Relaxed point defects in Pb8Zr5Ti3O24 (Pm)

Each is one defect in a periodic cell, named by the atoms that it adds and removes. Nearby atoms may have rearranged, and its site needn't be the most stable one. Unless it was free, the lattice is the bulk crystal's, which may come from another functional.

One interstitial N atom (NO48Pb16Ti6Zr10, charge +1, atomic moments summing to 1.5 μB), loosely relaxed in r2SCAN:
81
Lattice="8.1863 -8.0968 -0.0082 -8.1863 -8.0968 0.0082 -8.0481 0 -8.4191" pbc="T T T"
Pb -12.266 -10.101 -8.386
Pb -7.943 -14.048 -8.273
Pb -7.895 -10.183 -8.311
Pb -4.004 -10.026 -8.306
Pb -12.202 -5.878 -8.349
Pb -7.882 -5.887 -8.34
Pb -3.941 -5.897 -8.274
Pb -7.963 -2.009 -8.222
O -7.808 -7.959 -6.945
O -9.937 -6.085 -6.915
Zr -9.942 -8.128 -6.756
O -1.762 -6.073 -6.849
O -3.832 -12.06 -6.684
O -5.904 -10.211 -6.687
O -11.972 -8.342 -6.702
O 0.359 -7.96 -6.731
O -3.82 -3.949 -6.681
O -5.893 -2.114 -6.667
O -5.611 -14.103 -6.595
O -7.741 -12.336 -6.584
O -3.786 -8.327 -6.553
O -5.6 -6.008 -6.572
O -7.733 -4.254 -6.544
Zr -9.969 -12.122 -6.366
O -9.542 -10.131 -6.406
O -1.39 -10.146 -6.387
Zr -14.016 -8.073 -6.363
Zr -5.871 -8.071 -6.372
Zr -1.754 -8.091 -6.378
Zr -9.986 -4.056 -6.387
Ti -5.869 -12.126 -6.32
Ti -5.851 -4.018 -6.303
O -5.759 -12.133 -4.505
O -10.43 -7.879 -4.459
N -9.152 -7.94 -4.507
O -5.761 -4.057 -4.486
O -1.734 -12.463 -4.405
O -5.927 -8.228 -4.376
O 2.41 -8.184 -4.379
O -1.57 -7.886 -4.383
O -1.699 -4.333 -4.382
Pb -4.149 -13.999 -4.062
Pb -7.863 -5.746 -4.077
Pb -7.823 -10.135 -3.97
Pb -4.101 -10.015 -4.038
Pb 0.273 -10.017 -4.012
Pb -4.097 -5.99 -4.029
Pb 0.136 -5.998 -4.023
Pb -4.081 -1.889 -4
O -1.764 -10.159 -2.687
O -1.783 -2.013 -2.671
O 0.381 -12.067 -2.478
O -3.903 -8.068 -2.505
O -3.911 -12.291 -2.352
O 4.29 -8.122 -2.366
O -5.934 -6.114 -2.426
O 2.28 -6.093 -2.393
O 0.375 -3.987 -2.418
O -5.741 -10.201 -2.343
O 2.436 -10.188 -2.327
O 0.396 -8.258 -2.344
Zr -1.857 -8.113 -2.274
O -3.911 -4.217 -2.348
O -1.516 -14.218 -2.238
Zr -1.857 -12.16 -2.207
O -7.824 -8.345 -2.202
O -1.528 -6.084 -2.189
Zr -1.85 -4.019 -2.196
Ti -5.939 -12.114 -2.079
Ti -5.98 -8.021 -2.131
Ti 2.275 -7.996 -2.117
Ti -5.911 -3.965 -2.101
Zr -10.027 -8.122 -2.028
O 2.272 -12.222 -0.318
O -1.87 -8.492 -0.291
O -5.791 -8.071 -0.312
O 2.421 -8.076 -0.296
O 2.29 -4.116 -0.295
O -1.672 -11.998 -0.199
O -1.675 -3.85 -0.191
O 6.326 -8.401 -0.129

One interstitial N atom (NO48Pb16Ti6Zr10, charge +3), loosely relaxed in r2SCAN:
81
Lattice="8.1863 -8.0968 -0.0082 -8.1863 -8.0968 0.0082 -8.0481 0 -8.4191" pbc="T T T"
Pb -8.056 -14.162 -8.364
Pb -8.057 -10.127 -8.362
Pb -12.103 -9.899 -8.381
Pb -3.91 -6.298 -8.384
Pb -3.918 -10.17 -8.221
Pb -12.105 -6.026 -8.213
Ti -6.088 -4.052 -6.907
O -11.976 -8.125 -6.826
O -3.789 -8.078 -6.832
O -5.732 -2.135 -6.751
O -3.821 -12.142 -6.689
O -9.988 -10.162 -6.699
O -1.724 -10.116 -6.737
O -9.923 -6.08 -6.747
O -5.721 -5.964 -6.745
O -1.814 -6.032 -6.725
O -5.661 -14.111 -6.555
O -5.672 -10.181 -6.561
O -7.825 -4.057 -6.595
O -7.716 -12.153 -6.501
O -7.874 -8.167 -6.509
O 0.313 -8.01 -6.515
Zr -14.074 -8.128 -6.394
Zr -5.887 -8.067 -6.402
Zr -1.752 -8.08 -6.351
Zr -9.725 -12.147 -6.338
Ti -5.828 -12.146 -6.332
Zr -9.939 -8.114 -6.342
Zr -9.971 -4.05 -6.336
O -3.925 -4.044 -6.231
N -4.276 -4.041 -4.984
O -5.547 -4.045 -4.844
O -5.696 -12.143 -4.486
O -1.709 -12.163 -4.368
O -5.614 -8.071 -4.394
O 2.572 -8.126 -4.403
O -1.912 -8.037 -4.353
O -10.107 -8.13 -4.345
O -1.544 -4.063 -4.348
Pb -4.141 -14.12 -4.128
Pb -4.142 -10.175 -4.119
Pb 0.272 -6.017 -3.962
Pb -7.904 -10.184 -3.95
Pb 0.386 -10.177 -3.939
Pb -3.939 -6.453 -3.928
Pb -7.809 -6.011 -3.933
Pb -3.931 -1.639 -3.925
O 0.52 -12.143 -2.587
O -7.781 -8.107 -2.499
O 0.407 -8.094 -2.506
O 0.448 -4.046 -2.458
O -3.881 -12.145 -2.382
O -5.828 -10.133 -2.439
O 2.346 -10.115 -2.407
O -5.846 -6.079 -2.398
O 2.356 -6.059 -2.447
O -1.406 -14.141 -2.323
O -1.418 -10.15 -2.346
O -1.537 -6.086 -2.291
O -1.545 -2.013 -2.308
Ti -5.894 -12.152 -2.164
Zr -1.857 -12.145 -2.22
Zr -1.793 -8.153 -2.207
O -3.87 -8.13 -2.242
O 4.316 -8.061 -2.248
Zr -9.977 -8.042 -2.198
O -3.935 -4.051 -2.243
Zr -1.922 -4.049 -2.233
Ti -5.947 -8.103 -2.109
Ti 2.242 -8.091 -2.115
Ti -5.851 -4.05 -1.958
O -5.939 -8.135 -0.301
O 2.245 -8.058 -0.308
O 2.316 -4.053 -0.33
O -1.563 -12.139 -0.192
O 2.233 -12.148 -0.207
O -1.612 -8.165 -0.197
O 6.575 -8.044 -0.204
O -1.621 -4.043 -0.217
Pb -0.16 -6.108 -0.04
Pb -0.159 -1.995 -0.038

One interstitial N atom (NO48Pb16Ti6Zr10, charge -2, atomic moments summing to 0.8 μB), loosely relaxed in r2SCAN:
81
Lattice="8.1863 -8.0968 -0.0082 -8.1863 -8.0968 0.0082 -8.0481 0 -8.4191" pbc="T T T"
Pb -8.035 -14.249 -8.349
Pb -4.038 -10.298 -8.334
Pb -12.149 -10.163 -8.299
Pb -8.033 -10.167 -8.28
Pb -7.813 -6.063 -8.254
Pb -12.079 -6.043 -8.31
Pb -3.989 -6 -8.289
Pb -8.048 -2.098 -8.293
O -9.96 -6.057 -6.884
O -1.776 -6.06 -6.942
O -11.97 -8.196 -6.754
O -3.792 -8.134 -6.804
O -3.838 -12.039 -6.667
O -5.834 -10.186 -6.687
O -5.698 -5.996 -6.655
O -3.838 -3.992 -6.719
O -5.826 -2.092 -6.68
O -7.795 -12.207 -6.597
O -7.85 -7.979 -6.563
O 0.315 -7.944 -6.586
O -7.774 -4.114 -6.596
O -5.74 -14.082 -6.515
O -9.756 -10.133 -6.468
O -1.533 -10.114 -6.472
Zr -9.953 -12.162 -6.366
Zr -14.047 -8.089 -6.378
Zr -9.941 -8.081 -6.382
Zr -1.782 -8.089 -6.386
Zr -9.979 -4.058 -6.36
Ti -5.906 -12.176 -6.301
Zr -5.84 -8.124 -6.346
Ti -5.889 -4.028 -6.312
O -5.807 -12.131 -4.51
O -5.792 -3.978 -4.526
O -1.695 -12.395 -4.389
O -5.723 -8.153 -4.376
O 2.46 -8.043 -4.412
O -9.932 -7.81 -4.384
O -1.885 -7.767 -4.397
O -1.844 -4.37 -4.39
Pb -3.904 -6.056 -4.124
Pb 0.364 -6.123 -4.051
Pb -4.139 -14.209 -4.028
Pb 0.3 -10.167 -3.979
Pb -7.863 -10.107 -3.954
Pb -8.037 -6.11 -3.974
Pb -4.027 -2.072 -3.973
Pb -4.027 -10.085 -3.939
O -1.718 -10.097 -2.619
O 0.373 -8.25 -2.572
O -1.765 -2.046 -2.61
O 0.386 -12.041 -2.458
O -7.808 -8.175 -2.486
O 2.256 -6.032 -2.466
O 0.353 -3.852 -2.493
O -3.912 -12.158 -2.375
O -5.888 -10.165 -2.429
O 2.331 -10.058 -2.425
O 4.282 -8.012 -2.353
O -5.839 -6.064 -2.367
O -3.996 -3.772 -2.408
O -3.972 -8.419 -2.288
O -1.489 -14.161 -2.172
Zr -1.859 -12.107 -2.214
Zr -10.048 -8.139 -2.199
Ti 2.225 -8.147 -2.151
Zr -1.841 -7.961 -2.177
Zr -1.844 -4.196 -2.202
Ti -5.973 -12.126 -2.128
Ti -5.884 -8.092 -2.127
O -0.777 -6.068 -2.093
Ti -5.901 -4.112 -2.12
N -2.897 -6.075 -2.041
O 2.249 -4.083 -0.352
O 2.325 -12.137 -0.339
O -5.96 -8.066 -0.307
O 2.187 -8.035 -0.345
O -1.728 -11.926 -0.209
O -1.67 -8.312 -0.206
O 6.58 -8.257 -0.229
O -1.754 -3.822 -0.201

One interstitial N atom (NO48Pb16Ti6Zr10, atomic moments summing to 0.8 μB), loosely relaxed in r2SCAN:
81
Lattice="8.1863 -8.0968 -0.0082 -8.1863 -8.0968 0.0082 -8.0481 0 -8.4191" pbc="T T T"
Pb -8.093 -6.11 -8.408
Pb -12.005 -10.281 -8.227
Pb -3.916 -10.167 -8.217
Pb -3.884 -6.009 -8.202
Pb -12.036 -5.904 -8.22
O -11.94 -8.096 -6.914
O -1.655 -10.103 -6.751
O -3.753 -8.104 -6.802
O -1.741 -6.061 -6.773
O -3.761 -12.051 -6.709
O -9.827 -10.119 -6.716
O -9.87 -6.042 -6.726
O -3.752 -4.052 -6.72
O -5.698 -10.177 -6.605
O 0.378 -7.979 -6.597
O -5.636 -5.984 -6.577
O -7.728 -12.21 -6.522
O -7.846 -8.036 -6.529
O -7.736 -4.029 -6.541
O -5.593 -2.091 -6.501
O -5.511 -14.052 -6.438
Zr -9.877 -12.148 -6.354
Zr -14.005 -8.081 -6.426
Zr -9.944 -8.083 -6.373
Zr -5.855 -8.085 -6.4
Zr -1.714 -8.087 -6.372
Ti -5.89 -4.001 -6.382
Ti -5.881 -12.154 -6.341
Zr -9.899 -4.021 -6.346
O -5.677 -4.011 -4.556
O -5.681 -12.109 -4.523
O -1.72 -12.09 -4.37
O -10.038 -8.074 -4.389
O -5.664 -8.063 -4.384
O -1.711 -8.081 -4.376
O 2.567 -8.073 -4.447
O -1.712 -4.062 -4.372
Pb -4.175 -5.92 -4.207
Pb -4.181 -14.177 -4.132
Pb -4.141 -10.244 -4.13
Pb -4.191 -2.009 -4.133
Pb -7.889 -10.177 -3.967
Pb -7.898 -6.014 -3.983
Pb 0.303 -10.089 -3.938
Pb 0.312 -6.1 -3.939
O -5.878 -10.176 -2.595
O -7.774 -8.078 -2.553
O -5.871 -5.966 -2.634
O 0.408 -12.107 -2.5
O 0.444 -8.077 -2.512
O 0.41 -4.042 -2.483
O -3.899 -12.075 -2.354
O 2.341 -10.11 -2.434
O 2.349 -6.038 -2.437
O -3.912 -4.049 -2.373
O -1.515 -14.147 -2.332
O -1.482 -10.095 -2.314
Zr -10.067 -8.086 -2.257
Ti -5.903 -8.087 -2.311
O -3.927 -8.107 -2.256
O 4.277 -8.08 -2.283
O -1.497 -6.067 -2.31
O -1.507 -2.024 -2.327
Zr -1.862 -12.126 -2.233
Zr -1.921 -8.079 -2.248
Zr -1.884 -4.054 -2.249
Ti -5.916 -12.122 -2.077
Ti 2.294 -8.09 -2.084
Ti -5.918 -4.062 -2.086
O -6.034 -8.751 -0.376
N -6.009 -7.408 -0.389
O 2.305 -12.232 -0.307
O 2.222 -8.078 -0.284
O 6.64 -8.088 -0.26
O 2.302 -3.967 -0.298
O -1.638 -12.083 -0.211
O -1.508 -8.092 -0.239
O -1.631 -4.041 -0.218
Pb -0.128 -2.097 -0.063
Pb -0.092 -14.163 -0.012
Pb -0.039 -10.071 -0.009

One interstitial N atom (NO48Pb16Ti6Zr10, charge +2, atomic moments summing to 0.8 μB), loosely relaxed in r2SCAN:
81
Lattice="8.1863 -8.0968 -0.0082 -8.1863 -8.0968 0.0082 -8.0481 0 -8.4191" pbc="T T T"
Pb -8.071 -14.159 -8.352
Pb -8.072 -10.132 -8.35
Pb -3.926 -6.252 -8.353
Pb -12.12 -9.943 -8.348
Pb -3.927 -10.179 -8.216
Pb -12.111 -6.017 -8.209
O -11.972 -8.128 -6.81
O -3.786 -8.074 -6.818
O -5.761 -6.002 -6.783
Ti -6.063 -4.052 -6.825
O -5.772 -2.096 -6.787
O -3.822 -12.142 -6.684
O -9.941 -10.147 -6.7
O -1.714 -10.12 -6.738
O -9.912 -6.075 -6.743
O -1.768 -6.047 -6.724
O -5.665 -14.102 -6.566
O -5.677 -10.19 -6.571
O -7.819 -4.056 -6.584
O -7.736 -12.154 -6.517
O -7.873 -8.157 -6.518
O 0.314 -8.016 -6.523
Zr -14.076 -8.122 -6.392
Zr -5.889 -8.073 -6.4
O -3.908 -4.045 -6.358
Zr -9.787 -12.147 -6.331
Ti -5.857 -12.146 -6.32
Zr -9.935 -8.106 -6.339
Zr -1.748 -8.088 -6.349
Zr -9.974 -4.049 -6.339
N -4.236 -4.045 -5.014
O -5.585 -4.047 -4.868
O -5.718 -12.144 -4.485
O -1.694 -12.158 -4.366
O -5.632 -8.08 -4.395
O -1.867 -8.07 -4.356
O 2.555 -8.116 -4.404
O -10.058 -8.103 -4.347
O -1.538 -4.059 -4.348
Pb -4.16 -14.144 -4.101
Pb -4.162 -10.151 -4.097
Pb 0.383 -10.181 -3.951
Pb -3.945 -6.372 -3.959
Pb 0.283 -6.033 -3.954
Pb -3.941 -1.725 -3.956
Pb -7.896 -10.166 -3.943
Pb -7.81 -6.01 -3.943
O 0.52 -12.143 -2.578
O -7.773 -8.106 -2.493
O 0.414 -8.094 -2.501
O -3.888 -12.145 -2.375
O -5.841 -10.142 -2.427
O 2.361 -10.118 -2.411
O -5.829 -6.076 -2.403
O 2.344 -6.052 -2.435
O 0.435 -4.046 -2.433
O -1.41 -14.138 -2.32
O -1.417 -10.154 -2.337
O -1.548 -6.09 -2.308
O -3.919 -4.05 -2.272
O -1.554 -2.008 -2.321
Zr -1.864 -12.146 -2.22
O -3.874 -8.174 -2.243
Zr -1.812 -8.156 -2.211
Zr -9.997 -8.039 -2.202
O 4.312 -8.017 -2.249
Zr -1.897 -4.05 -2.222
Ti -5.899 -12.151 -2.125
Ti -5.933 -8.085 -2.108
Ti 2.255 -8.111 -2.114
Ti -5.846 -4.051 -1.977
O -5.934 -8.101 -0.303
O 2.251 -8.093 -0.31
O 2.329 -4.051 -0.303
O -1.596 -12.14 -0.191
O 2.257 -12.148 -0.227
O -1.596 -8.149 -0.201
O 6.59 -8.057 -0.209
O -1.628 -4.043 -0.21
Pb -0.132 -6.12 -0.022
Pb -0.133 -1.983 -0.021

One interstitial N atom (NO48Pb16Ti6Zr10, charge +3), loosely relaxed in HSE06:
81
Lattice="8.1863 -8.0968 -0.0082 -8.1863 -8.0968 0.0082 -8.0481 0 -8.4191" pbc="T T T"
Pb -8.092 -14.166 -8.37
Pb -8.093 -10.124 -8.367
Pb -12.099 -9.896 -8.344
Pb -3.902 -6.299 -8.346
Pb -3.916 -10.178 -8.191
Pb -12.1 -6.018 -8.184
Ti -6.108 -4.051 -6.917
O -11.971 -8.14 -6.808
O -3.785 -8.061 -6.814
O -5.719 -5.962 -6.766
O -5.728 -2.136 -6.77
O -3.818 -12.142 -6.688
O -9.949 -10.162 -6.698
O -1.737 -10.116 -6.729
O -9.934 -6.079 -6.733
O -1.775 -6.033 -6.72
O -5.654 -14.113 -6.566
O -5.665 -10.18 -6.571
O -7.828 -4.055 -6.61
O -7.704 -12.154 -6.516
O -7.873 -8.149 -6.531
O 0.314 -8.03 -6.537
Zr -14.079 -8.128 -6.404
Zr -5.893 -8.068 -6.411
Zr -9.7 -12.146 -6.331
Ti -5.829 -12.146 -6.332
Zr -9.931 -8.115 -6.336
Zr -1.744 -8.08 -6.346
Zr -9.976 -4.049 -6.334
O -3.897 -4.045 -6.238
N -4.254 -4.044 -5.018
O -5.508 -4.047 -4.883
O -5.692 -12.144 -4.521
O -1.693 -12.157 -4.371
O -5.63 -8.077 -4.414
O 2.557 -8.119 -4.424
O -1.877 -8.041 -4.352
O -10.069 -8.135 -4.343
O -1.526 -4.06 -4.347
Pb -4.174 -14.118 -4.114
Pb -4.176 -10.178 -4.109
Pb -7.898 -10.183 -3.918
Pb 0.378 -10.178 -3.913
Pb -3.971 -6.484 -3.925
Pb -7.817 -6.012 -3.906
Pb 0.278 -6.016 -3.929
Pb -3.968 -1.611 -3.923
O 0.536 -12.143 -2.589
O -7.774 -8.109 -2.467
O 0.414 -8.09 -2.474
O 2.354 -6.052 -2.45
O 0.468 -4.046 -2.46
O -3.885 -12.145 -2.397
O -5.831 -10.14 -2.444
O 2.35 -10.1 -2.41
O -5.84 -6.094 -2.401
O -1.419 -14.14 -2.321
O -1.426 -10.15 -2.337
O -3.868 -8.135 -2.272
O 4.318 -8.057 -2.278
O -1.534 -6.082 -2.284
O -1.539 -2.016 -2.297
Zr -1.87 -12.145 -2.223
Zr -1.795 -8.15 -2.214
Zr -9.98 -8.044 -2.205
O -3.941 -4.051 -2.246
Zr -1.94 -4.049 -2.244
Ti -5.898 -12.152 -2.144
Ti -5.95 -8.099 -2.089
Ti 2.238 -8.096 -2.094
Ti -5.842 -4.051 -1.952
O -5.914 -8.14 -0.307
O 2.27 -8.055 -0.314
O 2.305 -4.051 -0.333
O -1.563 -12.14 -0.204
O 2.257 -12.148 -0.228
O -1.627 -8.161 -0.204
O 6.559 -8.045 -0.211
O -1.644 -4.043 -0.228
Pb -0.202 -6.112 -0.04
Pb -0.201 -1.99 -0.039

One interstitial N atom (NO48Pb16Ti6Zr10, charge +2, atomic moments summing to 0.8 μB), loosely relaxed in HSE06:
81
Lattice="8.1863 -8.0968 -0.0082 -8.1863 -8.0968 0.0082 -8.0481 0 -8.4191" pbc="T T T"
Pb -8.103 -14.163 -8.356
Pb -8.105 -10.129 -8.356
Pb -12.117 -9.944 -8.303
Pb -3.921 -6.251 -8.307
Pb -3.925 -10.186 -8.189
Pb -12.108 -6.01 -8.18
O -11.968 -8.139 -6.79
O -3.781 -8.063 -6.798
O -5.756 -6.003 -6.797
Ti -6.079 -4.051 -6.831
O -5.766 -2.095 -6.8
O -3.817 -12.142 -6.689
O -9.909 -10.146 -6.692
O -1.723 -10.121 -6.728
O -9.92 -6.074 -6.732
O -1.737 -6.048 -6.715
O -5.663 -14.103 -6.58
O -5.674 -10.189 -6.584
O -7.819 -4.055 -6.593
O -7.728 -12.154 -6.534
O -7.872 -8.139 -6.543
O 0.315 -8.036 -6.549
Zr -14.079 -8.121 -6.403
Zr -5.893 -8.075 -6.412
O -3.883 -4.044 -6.386
Zr -9.769 -12.146 -6.324
Ti -5.862 -12.146 -6.323
Zr -9.931 -8.106 -6.333
Zr -1.743 -8.088 -6.342
Zr -9.978 -4.049 -6.334
N -4.201 -4.045 -5.052
O -5.539 -4.047 -4.903
O -5.719 -12.144 -4.521
O -1.685 -12.155 -4.368
O -5.646 -8.085 -4.417
O -1.834 -8.068 -4.354
O 2.542 -8.11 -4.425
O -10.023 -8.108 -4.345
O -1.51 -4.058 -4.347
Pb -4.189 -14.144 -4.09
Pb -4.189 -10.152 -4.086
Pb -3.982 -6.394 -3.957
Pb -3.979 -1.703 -3.953
Pb -7.897 -10.17 -3.909
Pb 0.374 -10.18 -3.921
Pb -7.819 -6.013 -3.914
Pb 0.282 -6.029 -3.92
O 0.534 -12.144 -2.58
O -7.765 -8.105 -2.463
O 0.422 -8.094 -2.471
O -3.891 -12.145 -2.388
O -5.839 -10.147 -2.429
O 2.369 -10.108 -2.422
O -5.82 -6.086 -2.413
O 2.346 -6.045 -2.437
O 0.453 -4.046 -2.43
O -1.426 -14.138 -2.317
O -1.431 -10.153 -2.33
O -3.873 -8.168 -2.275
O 4.313 -8.024 -2.282
O -1.546 -6.088 -2.298
O -3.922 -4.05 -2.28
O -1.551 -2.01 -2.31
Zr -1.877 -12.145 -2.223
Zr -1.817 -8.153 -2.217
Zr -10.002 -8.042 -2.208
Zr -1.909 -4.05 -2.231
Ti -5.904 -12.15 -2.1
Ti -5.935 -8.086 -2.09
Ti 2.252 -8.111 -2.096
Ti -5.838 -4.052 -1.976
O 2.28 -12.148 -0.252
O -5.909 -8.107 -0.31
O 2.275 -8.088 -0.318
O 2.323 -4.05 -0.305
O -1.598 -12.14 -0.2
O -1.614 -8.146 -0.208
O 6.572 -8.058 -0.215
O -1.647 -4.043 -0.219
Pb -0.17 -6.126 -0.021
Pb -0.17 -1.978 -0.022

One interstitial N atom (NO48Pb16Ti6Zr10, charge +1, atomic moments summing to 1.5 μB), relaxed in HSE06:
81
Lattice="8.1863 -8.0968 -0.0082 -8.1863 -8.0968 0.0082 -8.0481 0 -8.4191" pbc="T T T"
Pb -12.267 -10.102 -8.361
Pb -7.918 -10.196 -8.292
Pb -3.999 -10.047 -8.266
Pb -12.198 -5.876 -8.312
Pb -7.887 -5.894 -8.307
Pb -7.962 -14.049 -8.241
Pb -3.931 -5.894 -8.232
Pb -7.992 -2.027 -8.207
O -7.809 -7.984 -6.928
O -9.908 -6.078 -6.891
Zr -9.941 -8.122 -6.775
O -1.736 -6.067 -6.817
O -3.825 -12.089 -6.685
O -5.871 -10.213 -6.692
O -11.973 -8.293 -6.746
O 0.359 -7.984 -6.718
O -3.815 -3.986 -6.682
O -5.858 -2.117 -6.68
O -5.64 -14.105 -6.628
O -7.737 -12.304 -6.612
O -3.786 -8.286 -6.584
O -5.634 -6.011 -6.601
O -7.728 -4.219 -6.578
O -9.585 -10.13 -6.467
Zr -9.967 -12.118 -6.358
O -1.435 -10.148 -6.44
Zr -14.018 -8.075 -6.371
Zr -5.876 -8.075 -6.376
Zr -1.749 -8.092 -6.372
Zr -9.982 -4.059 -6.378
Ti -5.873 -12.127 -6.316
Ti -5.856 -4.017 -6.301
O -5.769 -12.155 -4.534
N -9.19 -7.957 -4.519
O -10.447 -7.902 -4.47
O -5.775 -4.075 -4.515
O -1.689 -12.428 -4.406
O -5.901 -8.226 -4.391
O 2.444 -8.185 -4.406
O -1.569 -7.925 -4.385
O -1.663 -4.286 -4.385
Pb -4.176 -14.009 -4.035
Pb -4.119 -9.998 -4.01
Pb 0.276 -10.014 -3.971
Pb -4.12 -5.997 -4
Pb 0.119 -5.991 -4.008
Pb -7.875 -5.745 -4.046
Pb -4.103 -1.88 -3.973
Pb -7.816 -10.139 -3.917
O -1.732 -10.157 -2.646
O -1.75 -2.004 -2.629
O 0.393 -12.091 -2.46
O -3.894 -8.096 -2.502
O -3.909 -12.269 -2.376
O -5.764 -10.212 -2.361
O 2.415 -10.195 -2.351
O 0.412 -8.237 -2.368
O 4.291 -8.145 -2.361
O -5.906 -6.12 -2.423
O 2.301 -6.097 -2.394
O -3.91 -4.195 -2.375
O 0.387 -4.01 -2.407
O -1.545 -14.218 -2.271
Zr -1.855 -8.109 -2.288
Zr -1.859 -12.162 -2.206
O -7.814 -8.309 -2.225
O -1.547 -6.077 -2.24
Zr -1.853 -4.018 -2.198
Ti -5.936 -12.12 -2.065
Ti -5.991 -8.016 -2.112
Ti 2.275 -7.994 -2.093
Ti -5.909 -3.962 -2.086
Zr -10.034 -8.114 -2.016
O 2.3 -12.201 -0.33
O -1.844 -8.442 -0.305
O -5.805 -8.091 -0.325
O 2.404 -8.089 -0.309
O 2.306 -4.109 -0.309
O -1.679 -12.037 -0.205
O -1.685 -3.876 -0.201
O 6.35 -8.358 -0.128

One interstitial N atom (NO48Pb16Ti6Zr10, atomic moments summing to 0.7 μB), loosely relaxed in HSE06:
81
Lattice="8.1863 -8.0968 -0.0082 -8.1863 -8.0968 0.0082 -8.0481 0 -8.4191" pbc="T T T"
Pb -8.122 -6.116 -8.404
Pb -12.002 -10.287 -8.194
Pb -3.91 -10.17 -8.188
Pb -3.879 -6.004 -8.176
Pb -12.046 -5.903 -8.185
O -11.934 -8.097 -6.881
O -3.743 -8.104 -6.781
O -1.723 -6.06 -6.763
O -3.744 -12.057 -6.714
O -9.827 -10.118 -6.712
O -1.646 -10.103 -6.741
O -9.874 -6.041 -6.725
O -3.736 -4.052 -6.721
O -5.691 -10.179 -6.617
O -7.842 -8.039 -6.552
O 0.379 -7.998 -6.605
O -5.633 -5.983 -6.586
O -7.722 -12.204 -6.526
O -7.728 -4.025 -6.543
O -5.598 -2.093 -6.513
O -5.523 -14.049 -6.447
Zr -14.007 -8.08 -6.434
Zr -9.934 -8.081 -6.364
Zr -5.851 -8.086 -6.397
Zr -1.706 -8.087 -6.364
Ti -5.9 -3.998 -6.377
Ti -5.89 -12.155 -6.343
Zr -9.869 -12.145 -6.347
Zr -9.888 -4.021 -6.341
O -5.685 -12.108 -4.552
O -5.677 -4.016 -4.579
O 2.561 -8.072 -4.467
O -1.712 -12.095 -4.372
O -10.017 -8.075 -4.387
O -5.676 -8.06 -4.396
O -1.697 -8.077 -4.375
O -1.706 -4.057 -4.374
Pb -4.198 -5.921 -4.203
Pb -4.206 -14.182 -4.13
Pb -4.168 -10.244 -4.135
Pb -4.215 -2.005 -4.126
Pb -7.9 -6.013 -3.959
Pb -7.887 -10.177 -3.949
Pb 0.301 -10.083 -3.909
Pb 0.309 -6.102 -3.91
O -5.877 -10.182 -2.605
O -7.764 -8.079 -2.553
O -5.873 -5.96 -2.636
O 0.419 -12.107 -2.492
O 0.46 -8.075 -2.5
O 0.421 -4.042 -2.479
O -3.898 -12.072 -2.368
O 2.341 -10.107 -2.441
O 2.347 -6.039 -2.446
O -3.908 -4.049 -2.385
O -1.517 -14.147 -2.322
O -1.493 -10.092 -2.316
Zr -10.076 -8.083 -2.257
Ti -5.904 -8.086 -2.307
O -3.923 -8.102 -2.289
Zr -1.925 -8.08 -2.257
O 4.279 -8.08 -2.31
O -1.506 -6.068 -2.308
Zr -1.887 -4.051 -2.256
O -1.511 -2.02 -2.324
Zr -1.867 -12.125 -2.238
Ti -5.913 -12.127 -2.066
Ti 2.302 -8.088 -2.069
Ti -5.914 -4.055 -2.075
O -6.007 -8.761 -0.409
N -5.995 -7.426 -0.409
O 2.315 -12.224 -0.327
O 2.237 -8.078 -0.295
O 6.623 -8.086 -0.262
O 2.313 -3.972 -0.315
O -1.633 -12.091 -0.217
O -1.528 -8.09 -0.248
O -1.634 -4.031 -0.226
Pb -0.146 -2.082 -0.059
Pb -0.105 -14.178 -0.01
Pb -0.071 -10.065 -0.007

One interstitial N atom (NO48Pb16Ti6Zr10, charge -1), loosely relaxed in HSE06:
81
Lattice="8.1863 -8.0968 -0.0082 -8.1863 -8.0968 0.0082 -8.0481 0 -8.4191" pbc="T T T"
Pb -8.128 -10.094 -8.409
Pb -8.121 -6.082 -8.38
Pb -12.112 -6.016 -8.284
Pb -12.021 -10.275 -8.234
Pb -3.918 -10.198 -8.185
Pb -3.859 -5.986 -8.165
O -11.921 -8.088 -6.894
O -3.747 -8.129 -6.8
O -3.752 -12.016 -6.678
O -9.8 -10.114 -6.683
O -1.618 -10.102 -6.746
O -1.789 -6.062 -6.739
O -9.819 -6.041 -6.687
O -3.749 -4.039 -6.715
O -5.714 -10.176 -6.636
O 0.368 -7.944 -6.59
O -5.624 -5.987 -6.596
O -7.714 -4.026 -6.557
O -7.718 -12.207 -6.53
Zr -14.012 -8.081 -6.508
O -7.836 -8.04 -6.545
O -5.603 -2.096 -6.466
O -5.512 -14.04 -6.441
Zr -9.869 -12.152 -6.355
Zr -9.924 -8.08 -6.366
Zr -5.847 -8.089 -6.404
Zr -1.716 -8.086 -6.375
Ti -5.891 -4.005 -6.358
Ti -5.88 -12.153 -6.33
Zr -9.917 -4.025 -6.348
O -5.69 -4.047 -4.559
O -5.696 -12.088 -4.539
O 2.589 -8.065 -4.51
O -1.692 -12.071 -4.377
O -10.025 -8.081 -4.387
O -5.664 -8.051 -4.412
O -1.717 -8.086 -4.384
O -1.708 -4.067 -4.379
Pb -4.212 -14.206 -4.163
Pb -4.204 -5.971 -4.178
Pb -4.229 -1.98 -4.17
Pb -4.177 -10.204 -4.105
Pb -7.892 -6.043 -3.953
Pb -7.867 -10.132 -3.936
Pb 0.277 -10.108 -3.93
Pb 0.313 -6.09 -3.927
O -5.879 -10.172 -2.568
O -7.776 -8.083 -2.559
O -5.875 -5.97 -2.59
O 0.418 -12.108 -2.485
O 2.339 -10.106 -2.461
O 0.456 -8.072 -2.531
O 2.348 -6.039 -2.467
O 0.424 -4.041 -2.478
O -3.896 -12.058 -2.37
O -3.908 -4.057 -2.378
O -1.536 -14.149 -2.348
O -1.489 -10.09 -2.334
Zr -10.082 -8.085 -2.254
O -3.91 -8.09 -2.27
Zr -1.903 -8.078 -2.257
O 4.274 -8.081 -2.316
O -1.5 -6.066 -2.326
Zr -1.89 -4.049 -2.265
O -1.515 -2.021 -2.326
Zr -1.866 -12.129 -2.233
Ti -5.907 -8.059 -2.16
Ti -5.91 -12.125 -2.078
Ti 2.295 -8.09 -2.082
Ti -5.91 -4.044 -2.084
N -6.024 -7.371 -0.368
O 2.319 -12.219 -0.335
O -6 -8.808 -0.327
O 2.224 -8.078 -0.317
O 6.642 -8.086 -0.266
O 2.319 -3.964 -0.325
O -1.685 -12.032 -0.22
O -1.527 -8.088 -0.247
O -1.618 -4.042 -0.232
Pb -0.115 -2.101 -0.069
Pb -0.012 -14.258 -0.027
